Relaxed structures: amorphous SiO2/HfO2 with an oxide layer of 75% Gd and 25% P

Each slab has the added oxide between SiO2 below and HfO2 above. Learned potentials melted, quenched and relaxed it. DFT then relaxed only its middle, for up to 12 steps.

A slab (Gd6Hf24O110P2Si24), relaxed in r2SCAN:
166
Lattice="10.5 0 0 0 10.5 0 0 0 29" pbc="T T F"
O 6.418 1.572 5.017
O 6.151 4.342 5.043
O 4.098 6.416 5.018
O 1.29 6.825 5.062
O 8.534 3.008 5.19
O 9.166 7.465 5.162
O 7.341 9.453 5.324
O 0.769 2.7 5.589
Si 6.956 3.012 5.586
O 6.619 6.899 5.594
O 4.811 10.078 5.582
O 10.021 4.987 5.652
Si 5.498 5.743 5.65
Si 6.309 0.128 5.776
Si 10.364 6.546 5.792
Si 2.75 7.057 5.757
Si 7.791 7.989 5.877
O 2.642 0.963 6.047
Si 9.867 3.431 5.997
O 2.774 8.665 5.988
Si 3.431 10.082 6.411
Si 2.055 2.389 6.545
O 3.116 3.634 6.566
O 6.863 2.955 7.22
O 5.06 5.32 7.157
O 2.64 6.227 7.151
O 6.517 0.387 7.361
O 10.346 6.828 7.403
Si 3.524 4.917 7.51
O 8.091 8.083 7.485
O 9.66 3.035 7.572
O 3.594 10.123 8.017
O 1.585 2.335 8.103
Si 6.589 1.735 8.247
Si 9.029 7.041 8.324
O 8.13 5.674 8.498
O 5.065 2.147 8.76
Si 0.148 2.514 8.764
O 3.552 4.41 9.046
O 10.024 1.159 9.457
O 7.586 1.903 9.492
O 5.788 6.913 9.464
Si 4.123 10.047 9.538
Si 6.845 5.676 9.565
O 5.767 10.282 9.641
Si 4.718 3.45 9.678
O 6.103 4.283 9.695
O 9.435 7.381 9.872
O 0.397 3.548 9.958
O 3.936 8.552 10.166
Si 8.765 1.399 10.463
O 3.425 0.575 10.577
Si 5.12 7.635 10.786
O 7.495 5.978 11.035
Si 6.489 10.257 11.104
O 8.093 0.097 11.185
O 4.32 2.959 11.155
Si 9.024 6.49 11.195
Si 10.439 3.674 11.516
O 9.855 5.178 11.488
O 6.32 8.678 11.475
O 9.273 2.431 11.633
Si 4.136 1.457 11.783
O 5.643 0.773 12.017
O 4.876 6.775 12.091
O 8.881 7.383 12.534
O 0.983 3.515 12.682
O 3.371 1.496 13.158
Gd 6.605 7.348 13.396
O 0.657 6.48 13.667
Si 9.988 7.528 13.828
O 10.304 9.083 13.768
Gd 9.993 0.634 14.141
O 6.011 2.805 14.336
Gd 1.869 4.803 14.27
O 6.667 5.273 14.373
O 4.185 4.526 14.501
P 5.629 4.206 14.789
O 6.299 8.926 14.796
O 8.909 7.087 15.024
Gd 3.784 1.771 15.232
O 9.725 2.483 15.198
O 8.132 0.243 15.296
O 1.911 2.931 15.508
O 3.093 10.197 15.539
O 1.553 8.191 15.802
Si 6.835 9.933 15.908
O 0.656 0.094 16.058
Gd 7.673 2.315 16.151
P 1.869 9.617 16.171
O 5.767 0.699 16.292
O 5.855 4.091 16.348
Hf 7.92 5.894 16.257
O 0.816 5.196 16.441
Hf 0.284 3.287 16.681
O 8.69 4.16 16.713
O 6.266 6.844 16.676
Gd 0.445 7.219 17.49
O 7.061 9.519 17.51
O 1.988 9.604 17.752
O 9.306 1.772 17.875
O 8.918 6.458 17.868
O 1.35 2.108 18.034
O 4.113 2.116 18.02
O 4.071 5.627 18.113
O 9.795 9.154 18.14
Hf 5.218 3.897 18.328
O 4.55 9.073 18.273
Hf 0.315 0.381 18.372
Hf 5.561 0.423 18.421
O 6.688 2.412 18.416
Hf 5.477 7.219 18.402
O 6.552 5.225 18.945
O 1.841 7.333 19.224
Hf 8.327 9.114 19.506
Hf 8.296 2.051 19.608
Hf 2.702 2.198 19.576
O 7.005 7.608 19.61
Hf 2.992 9.138 19.605
O 7.066 0.289 19.738
O 1.775 4.028 19.652
Hf 2.828 5.652 19.716
Hf 8.308 5.825 19.675
O 1.732 0.336 19.858
O 4.249 0.419 20.044
O 9.073 3.924 20.011
O 9.563 0.446 20.081
O 4.279 3.833 20.108
O 4.203 7.373 20.157
O 9.491 7.432 20.188
O 3.051 2.162 21.746
O 8.301 2.162 21.749
O 3.051 5.664 21.746
O 8.301 5.663 21.748
O 3.052 9.162 21.745
O 8.301 9.16 21.748
O 0.328 2.159 21.948
O 5.58 2.161 21.944
O 0.329 5.659 21.946
O 5.58 5.66 21.943
O 0.329 9.159 21.945
O 5.579 9.162 21.942
Hf 4.468 0.412 22.23
Hf 9.718 0.407 22.233
Hf 4.468 3.912 22.229
Hf 9.717 3.908 22.234
Hf 4.467 7.411 22.228
Hf 9.717 7.408 22.233
Hf 1.804 2.159 23.333
Hf 7.053 2.16 23.334
Hf 1.804 5.658 23.333
Hf 7.054 5.66 23.333
Hf 1.805 9.157 23.332
Hf 7.053 9.16 23.332
O 3.101 0.41 23.702
O 8.35 0.409 23.706
O 3.1 3.911 23.701
O 8.349 3.912 23.707
O 3.101 7.411 23.704
O 8.35 7.411 23.708
O 0.659 0.408 23.758
O 5.908 0.411 23.755
O 0.659 3.909 23.761
O 5.908 3.912 23.757
O 0.661 7.409 23.758
O 5.909 7.411 23.755

A slab (Gd6Hf24O110P2Si24), relaxed in r2SCAN:
166
Lattice="10.5 0 0 0 10.5 0 0 0 29" pbc="T T F"
O 2.559 4.74 5.011
O 4.433 6.752 5.025
O 5.259 4.156 5.081
O 10.474 4.151 5.348
Si 4.066 5.213 5.459
O 2.59 8.597 5.458
O 5.133 9.379 5.521
O 5.955 1.586 5.566
O 10.284 9.016 5.736
O 7.864 3.404 5.759
Si 6.244 3.152 5.945
Si 4.122 8.143 5.864
Si 1.242 4.993 5.963
O 0.971 6.608 5.994
O 7.634 10.082 6.022
Si 6.064 0.06 6.179
Si 1.165 8.214 6.166
Si 9.262 3.897 6.423
Si 8.955 9.348 6.662
O 3.843 5.244 7.058
O 9.126 5.378 7.065
O 8.441 7.936 7.235
O 5.896 3.523 7.491
O 1.379 4.453 7.515
O 4.256 7.725 7.462
O 9.848 2.943 7.638
O 5.434 0.229 7.679
O 1.408 8.662 7.699
O 6.817 6.023 7.839
Si 8.358 6.497 7.915
O 9.446 10.3 7.876
Si 3.867 6.323 8.252
Si 0.545 3.571 8.612
Si 6.134 4.733 8.553
Si 2.478 8.583 8.935
O 3.891 9.366 9.127
O 7.024 9.417 9.065
Si 5.44 9.945 9.113
O 4.843 5.515 9.217
O 2.681 6.958 9.153
Si 8.516 10.124 9.266
O 1.461 2.486 9.377
O 8.828 6.496 9.468
O 0.032 4.599 9.746
O 6.832 4.249 9.928
O 8.345 1.05 9.956
O 1.568 9.315 10.052
O 9.365 9.159 10.257
Si 9.908 5.865 10.512
O 5.404 10.422 10.67
O 0.487 7.118 10.778
Si 0.288 8.727 10.801
O 3.508 1.658 10.907
Si 1.987 2.263 10.898
Si 8.055 1.659 11.445
O 6.509 2.218 11.405
Si 6.186 3.813 11.388
O 4.596 4.076 11.518
O 1.069 1.132 11.615
Si 4.267 0.456 11.676
O 2.023 3.618 11.774
O 9.091 2.765 11.878
O 9.629 5.638 12.075
O 3.065 9.986 12.224
O 0.539 9.167 12.379
O 8.049 0.422 12.547
Si 3.344 4.265 12.559
Si 1.56 10.469 12.623
O 6.814 4.442 12.724
O 2.986 5.825 12.759
O 5.042 0.735 13.107
Gd 1.086 6.627 13.224
Gd 8.891 4.17 13.59
O 3.614 3.416 13.922
O 1.423 0.499 14.146
Si 8 0.733 14.134
O 7.777 2.275 14.498
P 5.078 0.195 14.578
Gd 5.807 3.691 14.703
O 1.617 8.149 14.698
O 4.345 9.426 14.818
O 6.624 10.43 14.797
O 10.458 5.459 14.852
O 9.129 10.428 14.95
O 7.715 5.239 15.076
O 4.648 1.388 15.427
O 2.306 5.612 15.375
Hf 0.47 9.537 15.423
O 5.164 5.635 15.502
Gd 3.759 7.256 15.613
Gd 2.407 1.895 15.788
P 1 5.11 15.953
O 1.025 3.587 16.085
O 9.736 8.395 16.472
Hf 6.839 5.808 16.684
O 1.627 10.358 16.757
O 6.668 3.692 16.864
O 6 7.838 16.909
Gd 7.584 9.537 16.902
O 0.732 5.818 17.314
O 6.152 0.54 17.757
O 8.792 0.785 17.832
O 3.02 7.032 17.783
O 2.269 1.88 18.043
O 8.598 6.118 18.022
Hf 7.263 2.274 18.098
O 5.505 5.752 18.283
Hf 9.966 7.632 18.271
Hf 4.839 7.68 18.684
O 3.799 9.529 18.655
Hf 2.082 10.452 18.781
O 8.524 8.82 18.878
O 8.626 3.255 19.109
O 0.511 9.267 19.05
Hf 2.126 5.82 19.2
O 5.78 2.772 19.333
O 3.352 4.191 19.406
O 0.718 4.178 19.496
Hf 9.242 0.045 19.603
Hf 5.422 0.204 19.608
O 6.037 8.863 19.624
Hf 9.088 4.984 19.669
Hf 2 2.751 19.793
Hf 5.413 4.606 19.821
O 0.269 6.576 19.942
O 7.396 0.878 20.147
O 0.511 1.195 20.089
O 3.574 1.169 20.179
O 3.843 6.551 20.185
O 7.255 5.64 20.263
O 2.046 5.071 21.808
O 5.548 5.072 21.808
O 9.049 5.071 21.807
O 2.048 10.32 21.81
O 5.546 10.321 21.81
O 9.049 10.321 21.81
O 2.048 2.346 22.002
O 5.548 2.347 22.004
O 9.045 2.347 22.002
O 2.047 7.598 22
O 5.547 7.598 22.003
O 9.047 7.597 22.002
Hf 0.296 1.232 22.291
Hf 3.797 1.231 22.293
Hf 7.296 1.232 22.293
Hf 0.296 6.482 22.29
Hf 3.797 6.483 22.29
Hf 7.297 6.483 22.291
Hf 2.048 3.817 23.391
Hf 5.548 3.818 23.391
Hf 9.047 3.818 23.391
Hf 2.047 9.067 23.392
Hf 5.548 9.068 23.393
Hf 9.048 9.067 23.393
O 0.296 2.671 23.814
O 3.797 2.671 23.817
O 7.297 2.67 23.82
O 0.296 5.112 23.765
O 3.796 5.112 23.765
O 7.299 5.111 23.764
O 0.298 7.92 23.816
O 3.796 7.92 23.817
O 7.298 7.919 23.818
O 0.298 10.362 23.767
O 3.797 10.361 23.768
O 7.297 10.36 23.767

A slab (Gd6Hf24O110P2Si24), relaxed in r2SCAN:
166
Lattice="10.5 0 0 0 10.5 0 0 0 29" pbc="T T F"
O 8.712 0.802 5.038
O 3.571 0.845 5.205
O 0.924 1.578 5.153
O 3.072 6.178 5.194
O 9.361 3.34 5.28
O 2.744 3.464 5.294
O 6.132 10.405 5.436
O 8.337 8.736 5.48
Si 9.87 1.815 5.618
O 0.664 5.128 5.602
Si 2.43 1.911 5.722
O 8.807 6.131 5.69
O 4.128 8.732 5.664
Si 2.249 4.91 5.843
Si 7.721 10.218 5.782
Si 9.651 4.77 6.024
Si 4.583 10.281 5.963
Si 3.612 7.319 6.25
Si 8.448 7.494 6.52
O 4.711 6.505 7.129
O 9.931 1.533 7.222
O 7.008 7.413 7.214
O 2.51 1.845 7.349
O 2.352 7.602 7.26
O 7.852 10.403 7.394
O 2.392 4.998 7.467
O 4.439 0.126 7.566
O 9.295 4.494 7.597
O 9.434 7.773 7.798
O 7.606 2.42 7.89
O 6.715 4.896 7.978
Si 6.062 6.389 7.989
Si 8.604 1.15 8.075
Si 7.96 3.932 8.349
Si 2.115 6.365 8.299
Si 3.667 1.329 8.368
O 4.771 2.489 8.744
O 0.69 6.547 9.056
Si 9.953 7.549 9.285
O 5.83 6.878 9.495
O 3.076 0.497 9.595
O 9.134 0.808 9.572
O 3.092 6.315 9.581
O 10.322 8.997 9.921
O 8.099 4.113 9.956
Si 5.177 2.939 10.287
O 8.875 6.942 10.308
O 5.306 4.526 10.486
Si 10.035 10.419 10.612
O 2.51 8.573 10.743
O 6.612 2.209 10.76
Si 5.545 6.087 10.881
Si 2.516 10.171 10.853
Si 2.847 6.991 11.049
O 1.052 0.404 11.063
O 4.015 2.455 11.302
O 7.194 8.881 11.325
Si 7.78 3.34 11.362
Si 7.931 7.474 11.518
O 4.336 6.782 11.701
O 9.236 2.824 11.779
O 6.872 6.271 11.783
O 1.776 6.269 11.989
O 3.471 0.015 12.118
O 9.336 0.071 12.065
Gd 7.134 0.21 12.415
Si 3.914 1.494 12.606
O 6.993 3.761 12.728
O 8.855 7.598 12.888
Gd 10.268 1.774 13.24
O 5.358 1.394 13.322
O 2.655 2.056 13.5
O 1.245 8.418 13.917
Gd 1.387 6.086 14.072
O 8.2 1.772 14.177
Si 8.31 8.161 14.306
O 7.599 9.604 14.319
Hf 6.413 2.953 14.495
O 0.148 0.122 14.804
O 4.463 3.349 14.943
Si 2.963 2.781 14.985
P 0.521 9.143 15.002
O 1.825 3.945 15.076
O 7.495 7.06 15.091
O 9.652 8.424 15.3
O 10.126 5.399 15.366
O 3.17 6.394 15.358
O 6.982 4.35 15.821
Gd 8.368 0.55 16.031
O 2.59 1.581 16.021
O 6.328 1.533 16.111
Hf 8.382 5.71 16.223
O 1.289 9.173 16.334
O 4.879 7.93 16.46
O 10.063 2.072 16.595
P 3.756 6.939 16.612
Hf 1.068 0.905 17.101
Gd 0.539 4.2 17.191
O 4.333 5.894 17.626
O 2.593 7.397 17.574
O 8.844 4.298 17.74
O 7.168 6.571 17.793
O 9.97 6.758 17.841
O 9.821 9.952 17.777
Hf 5.524 1.248 17.885
O 4.375 2.909 17.898
O 4.613 9.944 18.014
O 7.133 10.149 17.992
Gd 6.033 4.47 18.061
Hf 6.049 8.379 18.208
Hf 0.702 8.338 18.274
O 1.559 2.396 18.389
O 1.7 10.233 18.648
O 6.939 2.343 18.756
O 2.044 4.853 18.949
Hf 3.122 3.103 19.41
Hf 3.193 6.359 19.443
Hf 8.584 6.381 19.416
Hf 8.661 9.935 19.431
Hf 8.609 3.204 19.502
Hf 3.332 9.76 19.541
O 7.435 8.227 19.651
O 7.329 4.811 19.811
O 2.045 8.028 19.82
O 4.672 8.074 19.759
O 4.204 1.201 19.884
O 9.407 1.286 19.922
O 4.443 4.719 19.948
O 9.912 8.356 19.921
O 9.883 4.78 20.012
O 3.353 2.981 21.576
O 8.608 2.999 21.576
O 3.359 6.47 21.582
O 8.611 6.499 21.575
O 3.353 9.994 21.585
O 8.605 9.988 21.584
O 0.63 2.992 21.778
O 5.882 2.99 21.764
O 0.638 6.493 21.775
O 5.884 6.487 21.765
O 0.631 9.99 21.79
O 5.877 9.991 21.78
Hf 4.761 1.242 22.066
Hf 10.019 1.242 22.068
Hf 4.763 4.737 22.06
Hf 10.018 4.745 22.061
Hf 4.77 8.236 22.064
Hf 10.018 8.24 22.073
Hf 2.102 2.988 23.165
Hf 7.347 2.994 23.156
Hf 2.102 6.484 23.167
Hf 7.352 6.49 23.156
Hf 2.103 9.988 23.174
Hf 7.35 9.992 23.164
O 3.392 1.241 23.542
O 8.638 1.248 23.53
O 3.392 4.728 23.536
O 8.639 4.749 23.527
O 3.394 8.232 23.53
O 8.642 8.241 23.54
O 0.951 1.243 23.599
O 6.199 1.247 23.589
O 0.949 4.743 23.594
O 6.197 4.741 23.585
O 0.954 8.235 23.604
O 6.203 8.238 23.588

A slab (Gd6Hf24O110P2Si24), relaxed in r2SCAN:
166
Lattice="10.5 0 0 0 10.5 0 0 0 30" pbc="T T F"
O 4.519 5.859 5.483
O 6.736 7.377 5.622
O 4.384 8.617 5.584
O 4.951 3.143 5.817
O 5.227 0.574 6.019
O 8.844 5.83 5.96
Si 5.155 7.275 6.005
O 8.979 3.137 6.159
O 2.621 10.382 6.271
O 0.638 4.596 6.416
Si 4.517 4.554 6.474
Si 4.161 9.939 6.491
Si 8.043 7.101 6.556
O 9.036 8.365 6.618
O 8.569 0.456 6.665
O 1.422 2.11 6.726
Si 9.541 4.578 6.675
Si 5.426 1.963 6.834
Si 8.461 1.982 7.181
O 3.075 4.313 7.167
Si 1.598 0.597 7.307
Si 1.624 3.633 7.281
O 6.899 2.22 7.4
Si 9.264 9.726 7.455
O 0.322 10.137 7.5
O 5.689 4.797 7.58
O 5.017 7.252 7.632
O 7.51 6.721 8.054
O 4.37 9.854 8.13
O 4.508 1.939 8.188
O 9.303 4.631 8.309
Si 6.006 6.187 8.353
O 9.339 2.092 8.562
O 2.257 0.732 8.786
O 1.1 3.578 8.834
O 8.564 9.489 8.922
Si 3.866 0.668 8.972
Si 10.008 3.449 9.194
O 0.576 8.573 9.771
O 5.337 6.069 9.912
Si 9.771 9.546 10.151
O 4.428 0.451 10.441
O 10.333 0.544 10.419
O 2.808 6.965 10.375
O 3.432 4.335 10.731
O 9.878 3.243 10.761
Si 3.966 5.883 10.837
Si 1.552 7.869 10.886
Si 0.125 1.88 11.341
O 1.723 2.272 11.303
O 9.238 8.928 11.569
Si 2.908 3.217 11.817
O 0.542 6.969 11.805
O 2.063 9.099 11.838
Si 4.796 0.803 11.955
O 4.145 2.25 12.242
O 6.391 0.841 12.285
O 4.085 6.088 12.513
Si 9.88 7.801 12.605
O 10.067 1.634 12.767
O 4.196 10.089 12.892
O 8.673 6.816 13.024
O 2.542 4.052 13.181
Si 2.623 9.654 13.247
O 6.635 3.131 13.469
Si 6.758 1.468 13.755
Si 3.453 5.254 13.802
O 10.471 8.501 13.911
O 1.921 0.376 13.99
O 6.985 5.429 14.229
Gd 10.183 0.191 14.257
Si 7.714 6.889 14.313
O 2.919 8.523 14.385
O 8.111 1.126 14.503
O 4.766 4.468 14.519
O 6.705 8.085 14.458
P 6.27 4.145 14.563
O 5.533 1.054 14.721
O 2.615 5.892 15.032
Gd 5.013 9.276 15.067
O 0.192 1.838 15.711
O 8.601 6.806 15.704
O 6.681 3.579 15.912
O 9.662 4.495 16.095
Hf 2.033 7.821 16.132
Gd 2.02 1.062 16.527
O 4.003 0.051 16.626
Gd 8.767 2.107 16.56
P 9.481 5.916 16.595
O 1.019 9.551 16.554
Gd 1.545 4.319 16.675
O 0.394 6.521 16.662
O 3.887 8.05 16.72
Gd 5.318 1.785 16.844
O 3.604 3.324 17.006
O 7.105 0.473 17.121
O 8.8 5.929 17.98
O 1.4 2.634 18.144
O 2.458 5.498 18.245
O 9.458 0.589 18.266
O 8.835 3.208 18.442
O 5.753 5.697 18.426
O 2.027 8.167 18.393
O 5.896 8.576 18.421
Hf 3.926 9.358 18.379
O 9.209 8.548 18.507
O 5.901 3.176 18.559
O 2.333 0.244 18.743
Hf 4.135 4.493 18.707
Hf 7.58 9.809 18.655
Hf 0.467 9.687 18.784
Hf 7.429 4.554 18.911
O 4.98 0.553 19.018
Hf 1.912 1.963 19.927
Hf 2.126 6.835 19.937
Hf 9.301 1.938 19.962
O 0.351 5.987 19.975
Hf 9.265 7.133 20.005
Hf 5.74 7.186 19.953
O 7.532 0.767 20.055
Hf 5.837 1.886 20.105
O 3.851 3.019 20.243
O 3.985 5.903 20.222
O 7.534 6.003 20.25
O 0.391 0.639 20.263
O 3.983 8.475 20.295
O 0.45 8.477 20.444
O 0.39 3.157 20.528
O 7.446 3.287 20.537
O 7.421 8.518 20.452
O 2.187 2.065 22.104
O 5.679 2.062 22.106
O 9.174 2.062 22.106
O 2.184 7.321 22.08
O 5.677 7.316 22.084
O 9.175 7.317 22.081
O 2.184 4.591 22.29
O 5.679 4.589 22.3
O 9.18 4.588 22.295
O 2.186 9.848 22.278
O 5.689 9.846 22.281
O 9.184 9.846 22.279
Hf 0.432 3.477 22.587
Hf 3.931 3.473 22.592
Hf 7.429 3.475 22.593
Hf 0.434 8.731 22.558
Hf 3.936 8.729 22.559
Hf 7.434 8.728 22.562
Hf 2.187 0.807 23.682
Hf 5.686 0.807 23.685
Hf 9.184 0.806 23.684
Hf 2.183 6.069 23.669
Hf 5.679 6.069 23.676
Hf 9.181 6.069 23.671
O 0.431 7.361 24.03
O 3.929 7.361 24.037
O 7.429 7.361 24.038
O 0.433 2.102 24.057
O 3.933 2.101 24.066
O 7.429 2.103 24.067
O 0.433 4.921 24.105
O 3.928 4.919 24.112
O 7.431 4.921 24.11
O 0.436 10.159 24.096
O 3.937 10.157 24.096
O 7.438 10.158 24.101

A slab (Gd6Hf24O110P2Si24), relaxed in r2SCAN:
166
Lattice="10.5 0 0 0 10.5 0 0 0 30" pbc="T T F"
O 7.79 6.24 5.462
O 4.939 6.402 5.513
O 10.41 6.859 5.452
O 6.233 4.165 5.687
O 9.533 4.225 5.792
O 2.525 7.428 5.837
O 0.733 9.463 5.823
O 2.498 0.951 6.002
Si 6.339 5.727 6.017
Si 9.263 5.832 6.044
O 10.414 1.648 6.108
O 7.831 2.153 6.083
O 5.089 1.95 6.246
Si 0.988 7.881 6.172
Si 1.001 0.464 6.45
Si 9.294 2.764 6.518
Si 6.422 2.822 6.554
Si 3.802 6.824 6.629
Si 3.625 1.691 6.913
O 2.949 3.075 7.4
O 6.349 5.993 7.623
O 4.55 7.909 7.594
O 3.467 5.588 7.662
O 9.305 6.053 7.668
O 0.857 7.606 7.774
O 1.061 4.887 8.011
O 0.977 0.293 8.055
O 3.947 0.714 8.147
O 9.174 3.035 8.141
O 6.599 3.22 8.141
O 7.126 8.416 8.098
Si 2.572 4.368 8.274
Si 5.906 7.375 8.329
Si 0.24 6.236 8.404
O 9.079 9.995 8.787
O 6.504 0.295 8.892
Si 7.905 3.385 9.118
Si 7.565 9.588 9.117
Si 4.942 0.626 9.425
Si 0.141 10.328 9.382
O 7.913 4.866 9.742
O 2.923 4.244 9.831
O 5.622 7.199 9.919
O 10.444 6.421 9.979
O 1.329 9.387 10.133
O 5.176 1.988 10.326
O 7.83 2.319 10.307
O 4.076 10.079 10.351
O 10.301 0.867 10.59
O 7.363 8.979 10.649
O 1.094 3 11.128
Si 2.608 9.834 11.088
Si 6.485 2.387 11.215
Si 6.435 7.758 11.213
Si 2.305 4.061 11.326
Si 7.728 5.01 11.331
Si 0.036 6.012 11.536
Si 0.733 1.56 11.735
O 2.115 0.702 11.824
O 6.609 3.923 11.831
O 1.498 5.403 11.79
O 7.31 6.494 11.777
O 9.264 4.858 11.957
O 6.706 1.291 12.33
O 2.977 8.793 12.293
O 3.392 3.678 12.412
O 5.509 8.114 12.479
O 10.128 7.044 12.666
O 0.098 1.755 13.226
Si 4.288 8.893 13.271
O 4.73 10.457 13.383
Si 6.056 0.801 13.712
Hf 9.196 5.884 14.063
O 7.295 10.381 14.275
Gd 3.808 3.379 14.49
O 5.654 2.07 14.591
O 7.772 6.938 14.778
O 4.193 8.304 14.757
O 8.891 3.949 14.891
Hf 10.33 2.578 14.984
O 1.243 3.96 15.1
O 5.37 4.623 15.22
O 10.441 6.37 15.403
Gd 5.646 6.696 15.423
O 9.43 9.483 15.383
P 8.209 10.357 15.541
O 8.647 1.338 15.801
Gd 6.801 3.169 16.268
O 3.041 6.484 16.439
O 2.963 0.349 16.611
O 3.132 2.856 16.565
Hf 1.427 5.491 16.554
O 7.339 9.691 16.612
O 0.843 1.679 16.661
Gd 8.873 7.695 16.792
P 2.393 1.655 17.098
O 6.153 1.434 17.192
O 6.914 6.394 17.188
Gd 3.261 8.681 17.256
O 0.311 6.754 17.712
O 5.821 3.907 18.381
O 1.294 4.457 18.449
O 5.232 9.172 18.376
O 1.501 9.328 18.448
Hf 6.656 0.21 18.523
O 8.918 9.297 18.508
Gd 10.45 0.389 18.613
O 2.298 1.762 18.654
O 8.775 4.258 18.734
Hf 6.924 5.485 18.938
O 8.287 1.368 19.176
Hf 10.257 5.685 19.262
O 8.509 6.763 19.292
O 3.281 7.513 19.304
O 5.528 1.247 19.842
Hf 1.684 3.212 20.031
O 0.133 1.94 20.143
O 5.782 6.529 20.058
Hf 8.85 2.898 20.245
Hf 5.278 3.082 20.164
Hf 5.024 8.323 20.185
Hf 1.795 8.464 20.216
Hf 8.881 8.451 20.299
O 0.22 7.158 20.474
O 3.483 3.876 20.629
O 6.998 9.286 20.606
O 7.042 4.016 20.725
O 10.482 9.684 20.712
O 0.031 4.316 20.771
O 3.452 9.513 20.838
O 1.754 3.033 22.38
O 5.252 3.032 22.38
O 8.753 3.032 22.381
O 1.751 8.282 22.381
O 5.253 8.282 22.383
O 8.753 8.283 22.383
O 1.754 0.308 22.576
O 5.256 0.307 22.576
O 8.753 0.306 22.581
O 1.757 5.558 22.573
O 5.253 5.557 22.577
O 8.754 5.556 22.58
Hf 0.005 4.444 22.864
Hf 3.504 4.443 22.865
Hf 7.002 4.444 22.865
Hf 0.004 9.693 22.868
Hf 3.504 9.694 22.865
Hf 7.003 9.693 22.87
Hf 1.755 1.78 23.963
Hf 5.255 1.778 23.963
Hf 8.754 1.779 23.965
Hf 1.755 7.028 23.963
Hf 5.253 7.028 23.966
Hf 8.755 7.028 23.966
O 0.004 3.07 24.334
O 3.504 3.071 24.336
O 7 3.07 24.336
O 0.004 8.318 24.338
O 3.5 8.322 24.335
O 7.003 8.321 24.341
O 0.004 0.631 24.39
O 3.505 0.631 24.39
O 7.003 0.631 24.395
O 0.007 5.878 24.389
O 3.505 5.88 24.392
O 7.002 5.881 24.39
